Relaxed point defects in Ca2ZrTiGe2O10 (P-1)

Each is one defect in a periodic cell, named by the atoms that it adds and removes. Nearby atoms may have rearranged, and its site needn't be the most stable one. Unless it was free, the lattice is the bulk crystal's, which may come from another functional.

O in place of one Ca atom (Ca9Ge10O51Ti5Zr5, charge -4), loosely relaxed in r2SCAN:
80
Lattice="-0.0089 -7.8754 6.7734 -9.356 -5.3267 -0.112 -0.675 -8.5396 -6.7217" pbc="T T T"
Ge -4.295 -10.787 -5.054
O -1.741 -8.875 -5.008
Ca -7.502 -12.857 -4.659
O -9.713 -16.579 -4.308
O -5.862 -11.111 -4.26
O -8.526 -10.659 -3.911
O -3.15 -10.908 -3.709
Ti -5.456 -15.078 -3.382
Ti -6.994 -9.603 -3.427
Ti -1.388 -9.617 -3.304
O -9.061 -14.187 -3.174
O -5.337 -8.45 -3.074
O -3.802 -13.971 -3.002
O -2.625 -8.265 -2.632
O -8.124 -8.158 -2.59
O -6.514 -13.633 -2.534
Ca -8.822 -17.288 -2.119
Ca -4.9 -11.884 -2.056
Ca -6.575 -6.435 -1.992
O -5.173 -16.078 -1.817
O -1.321 -10.651 -1.753
O -6.728 -10.506 -1.832
Ge -4.129 -8.539 -1.759
O -3.011 -5.034 -1.82
Ge -2.591 -14.026 -1.699
Ge -0.334 -3.201 -1.667
Ge -8.096 -13.805 -1.586
O -8.915 -12.228 -1.479
O -7.949 -15.499 -0.949
O -4.02 -9.99 -0.779
O -5.665 -4.525 -0.832
O -0.863 -1.726 -0.819
O -6.986 -18.122 -0.701
O -2.476 -15.492 -0.736
O -3.084 -12.667 -0.695
O -4.653 -7.204 -0.736
O -9.502 -9.702 -0.508
Zr -7.863 -11.074 -0.161
Zr -6.215 -16.281 -0.062
Zr -3.849 -5.406 -0.056
Zr -2.28 -10.876 0.033
Zr -0.746 -16.428 0.054
O -7.565 -13.262 0.19
O -5.258 -14.574 0.634
O -6.985 -9.123 0.605
O -7.642 -6.278 0.583
O -3.126 -3.584 0.629
O -9.307 -19.978 0.721
O -4.448 -17.223 0.721
O -0.511 -11.781 0.748
O -5.909 -11.566 0.736
O -1.44 -9.047 0.681
O -2.183 -6.221 0.876
Ge -6.079 -13.199 1.421
Ge -7.512 -7.756 1.547
Ge -9.808 -18.559 1.642
O -7.133 -16.459 1.731
O -8.802 -11.191 1.68
Ge -2.01 -7.74 1.72
O -4.961 -5.636 1.709
O -3.233 -11.012 1.78
Ca -1.17 -4.318 1.83
Ca -8.927 -15.098 1.878
Ca -5.145 -9.775 1.923
Ca -3.548 -15.306 2.006
O -2.08 -13.527 2.357
O -3.566 -8.063 2.505
O -7.356 -13.461 2.713
O -4.761 -13.169 2.811
O -6.31 -7.752 2.891
O -0.846 -7.853 3.079
Ti -3.182 -12.193 3.29
Ti -8.539 -11.999 3.325
O -1.451 -11.043 3.717
O -7.001 -10.792 3.688
O -4.286 -10.57 4.141
O -0.375 -5.175 4.202
Ca -2.694 -8.918 4.666
O -8.371 -12.859 4.976
Ge -5.789 -10.921 5.004

O in place of one Ca atom (Ca9Ge10O51Ti5Zr5, charge -3, atomic moments summing to 0.9 μB), loosely relaxed in r2SCAN:
80
Lattice="-0.0089 -7.8754 6.7734 -9.356 -5.3267 -0.112 -0.675 -8.5396 -6.7217" pbc="T T T"
Ge -4.287 -10.773 -5.068
O -1.742 -8.89 -5.032
Ca -7.44 -12.859 -4.806
O -9.708 -16.582 -4.297
O -5.854 -11.107 -4.274
O -8.542 -10.713 -3.898
O -3.139 -10.901 -3.721
Ti -5.442 -15.078 -3.41
Ti -6.998 -9.632 -3.448
Ti -1.421 -9.626 -3.326
O -9.087 -14.12 -3.235
O -5.362 -8.485 -3.074
O -3.799 -13.961 -3.008
O -2.645 -8.273 -2.665
O -6.547 -13.61 -2.642
O -8.117 -8.177 -2.582
Ca -8.835 -17.308 -2.093
Ca -4.92 -11.908 -2.071
Ca -6.555 -6.442 -2.014
O -5.19 -16.027 -1.794
O -6.764 -10.563 -1.834
O -1.312 -10.624 -1.752
Ge -4.138 -8.553 -1.773
O -2.919 -4.996 -1.803
Ge -2.598 -14.025 -1.695
Ge -8.097 -13.85 -1.706
Ge -0.331 -3.198 -1.661
O -9.061 -12.356 -1.274
O -7.956 -15.477 -0.952
O -4.031 -9.997 -0.784
O -4.63 -7.188 -0.778
O -5.652 -4.519 -0.805
O -0.883 -1.733 -0.828
O -6.982 -18.113 -0.703
O -2.485 -15.486 -0.723
O -3.098 -12.665 -0.697
O -9.488 -9.714 -0.517
Zr -6.239 -16.268 -0.06
O -7.492 -13.075 -0.076
Zr -7.804 -10.981 -0.113
Zr -3.816 -5.405 -0.073
Zr -2.287 -10.877 0.028
O -6.958 -9.107 0.622
O -7.637 -6.287 0.569
O -3.121 -3.575 0.626
O -9.307 -19.977 0.674
O -4.46 -17.197 0.722
O -5.342 -14.525 0.669
O -0.517 -11.795 0.746
O -1.453 -9.073 0.728
O -5.91 -11.537 0.867
O -2.171 -6.227 0.879
Ge -9.807 -18.582 1.629
Ge -5.983 -13.145 1.571
Ge -7.51 -7.741 1.564
O -7.176 -16.497 1.735
O -8.799 -11.184 1.684
Ge -2.003 -7.737 1.734
O -4.925 -5.668 1.676
O -3.247 -11.037 1.782
Ca -1.183 -4.32 1.852
Ca -3.533 -15.307 1.981
Ca -9.018 -15.191 1.996
Ca -5.122 -9.741 1.983
O -2.079 -13.533 2.359
O -3.558 -8.051 2.535
O -7.405 -13.492 2.617
O -4.745 -13.209 2.931
O -6.309 -7.744 2.904
O -0.856 -7.841 3.105
Ti -3.113 -12.168 3.311
Ti -8.561 -11.996 3.323
O -1.411 -11.039 3.684
O -6.996 -10.825 3.704
O -4.268 -10.57 4.161
O -0.373 -5.184 4.213
Ca -2.723 -8.882 4.712
O -8.357 -12.904 4.946
Ge -5.778 -10.922 5.016
Zr -0.065 -7.894 6.755
